Relaxed surfaces of Pt5MgSi (P4/mmm)

Miller indices refer to the conventional cell with roughly a = 3.9 Å, c = 6.9 Å. A slab's termination, or an adsorbate's site, needn't be the most stable one. Unless it was free, the lattice is the bulk crystal's, which may come from another functional.

A (112) slab (4 Mg, 20 Pt and 4 Si atoms), relaxed in RPBE:
28
Lattice="5.6152 0 0 0 9.0708 0 0 0 21.3071" pbc="T T F"
Pt 1.357 3.09 7.235
Pt 4.258 3.09 7.235
Pt 0 5.55 7.321
Mg 2.808 5.615 7.325
Si 2.808 1.035 7.437
Pt 1.384 8.084 7.544
Pt 4.231 8.084 7.544
Pt 1.388 1.341 9.401
Pt 4.228 1.341 9.401
Pt 2.808 3.841 9.522
Mg 0 3.874 9.566
Si 0 8.364 9.55
Pt 1.41 6.335 9.753
Pt 4.205 6.335 9.753
Pt 1.397 8.711 11.554
Pt 4.218 8.711 11.554
Mg 2.808 2.102 11.741
Pt 0 2.135 11.785
Si 2.808 6.682 11.757
Pt 1.42 4.634 11.907
Pt 4.195 4.634 11.907
Pt 1.424 6.962 13.763
Pt 4.192 6.962 13.763
Si 0 4.941 13.87
Mg 0 0.361 13.982
Pt 2.808 0.425 13.986
Pt 1.45 2.885 14.072
Pt 4.165 2.885 14.072

A (112) slab with H added as an adsorbate (1 H, 4 Mg, 20 Pt and 4 Si atoms), relaxed in RPBE with the first 14 atoms held:
29
Lattice="5.6152 0 0 0 9.0708 0 0 0 21.3071" pbc="T T F"
Pt 1.357 3.09 5.985
Pt 4.258 3.09 5.985
Pt 0 5.55 6.071
Mg 2.808 5.615 6.075
Si 2.808 1.035 6.187
Pt 1.384 8.084 6.294
Pt 4.231 8.084 6.294
Pt 1.388 1.341 8.151
Pt 4.228 1.341 8.151
Pt 2.808 3.841 8.272
Mg 0 3.874 8.316
Si 0 8.364 8.3
Pt 1.41 6.335 8.503
Pt 4.205 6.335 8.503
Pt 1.393 8.712 10.311
Pt 4.222 8.712 10.311
Pt 0 2.136 10.543
Mg 2.808 2.09 10.521
Si 2.807 6.687 10.496
Pt 1.423 4.632 10.65
Pt 4.193 4.632 10.65
Pt 1.428 6.957 12.506
Pt 4.187 6.957 12.506
Si 0 4.929 12.608
Mg 0 0.366 12.739
Pt 2.808 0.38 12.815
Pt 1.438 2.909 12.852
Pt 4.177 2.909 12.852
H 2.81 1.879 13.757

A (112) slab with H added as an adsorbate (1 H, 4 Mg, 20 Pt and 4 Si atoms), relaxed in RPBE with the first 14 atoms held:
29
Lattice="5.6152 0 0 0 9.0708 0 0 0 21.3071" pbc="T T F"
Pt 1.357 3.09 5.985
Pt 4.258 3.09 5.985
Pt 0 5.55 6.071
Mg 2.808 5.615 6.075
Si 2.808 1.035 6.187
Pt 1.384 8.084 6.294
Pt 4.231 8.084 6.294
Pt 1.388 1.341 8.151
Pt 4.228 1.341 8.151
Pt 2.808 3.841 8.272
Mg 0 3.874 8.316
Si 0 8.364 8.3
Pt 1.41 6.335 8.503
Pt 4.205 6.335 8.503
Pt 1.395 8.718 10.304
Pt 4.219 8.718 10.304
Mg 2.807 2.111 10.513
Si 2.807 6.684 10.497
Pt 0 2.131 10.556
Pt 1.42 4.63 10.661
Pt 4.195 4.629 10.66
Pt 1.424 6.969 12.505
Pt 4.189 6.97 12.506
Si 5.614 4.97 12.623
Mg 5.615 0.346 12.745
Pt 2.807 0.415 12.727
Pt 1.41 2.888 12.866
Pt 4.205 2.889 12.866
H 2.805 3.244 13.865

A (112) slab with H added as an adsorbate (1 H, 4 Mg, 20 Pt and 4 Si atoms), relaxed in RPBE with the first 14 atoms held:
29
Lattice="5.6152 0 0 0 9.0708 0 0 0 21.3071" pbc="T T F"
Pt 1.357 3.09 5.985
Pt 4.258 3.09 5.985
Pt 0 5.55 6.071
Mg 2.808 5.615 6.075
Si 2.808 1.035 6.187
Pt 1.384 8.084 6.294
Pt 4.231 8.084 6.294
Pt 1.388 1.341 8.151
Pt 4.228 1.341 8.151
Pt 2.808 3.841 8.272
Mg 0 3.874 8.316
Si 0 8.364 8.3
Pt 1.41 6.335 8.503
Pt 4.205 6.335 8.503
Pt 1.396 8.704 10.308
Pt 4.22 8.704 10.308
Pt 0 2.125 10.53
Mg 2.808 2.095 10.484
Si 2.808 6.679 10.503
Pt 1.42 4.631 10.656
Pt 4.195 4.631 10.656
Pt 1.396 6.906 12.528
Pt 4.22 6.906 12.528
Si 0 4.883 12.642
Mg 0 0.345 12.737
Pt 2.808 0.441 12.805
Pt 1.457 2.86 12.811
Pt 4.158 2.86 12.811
H 2.808 7.789 13.397

A (112) slab with H added as an adsorbate (1 H, 4 Mg, 20 Pt and 4 Si atoms), relaxed in RPBE with the first 14 atoms held:
29
Lattice="5.6152 0 0 0 9.0708 0 0 0 21.3071" pbc="T T F"
Pt 1.357 3.09 5.985
Pt 4.258 3.09 5.985
Pt 0 5.55 6.071
Mg 2.808 5.615 6.075
Si 2.808 1.035 6.187
Pt 1.384 8.084 6.294
Pt 4.231 8.084 6.294
Pt 1.388 1.341 8.151
Pt 4.228 1.341 8.151
Pt 2.808 3.841 8.272
Mg 0 3.874 8.316
Si 0 8.364 8.3
Pt 1.41 6.335 8.503
Pt 4.205 6.335 8.503
Pt 1.387 8.71 10.316
Pt 4.208 8.697 10.303
Mg 2.811 2.096 10.481
Pt 5.602 2.133 10.526
Si 2.786 6.683 10.496
Pt 1.428 4.615 10.651
Pt 4.202 4.661 10.673
Pt 1.426 6.912 12.51
Pt 4.212 6.87 12.529
Si 0.037 4.877 12.639
Mg 0.015 0.347 12.714
Pt 2.818 0.417 12.815
Pt 1.467 2.82 12.803
Pt 4.166 2.875 12.815
H 3.78 8.188 13.582
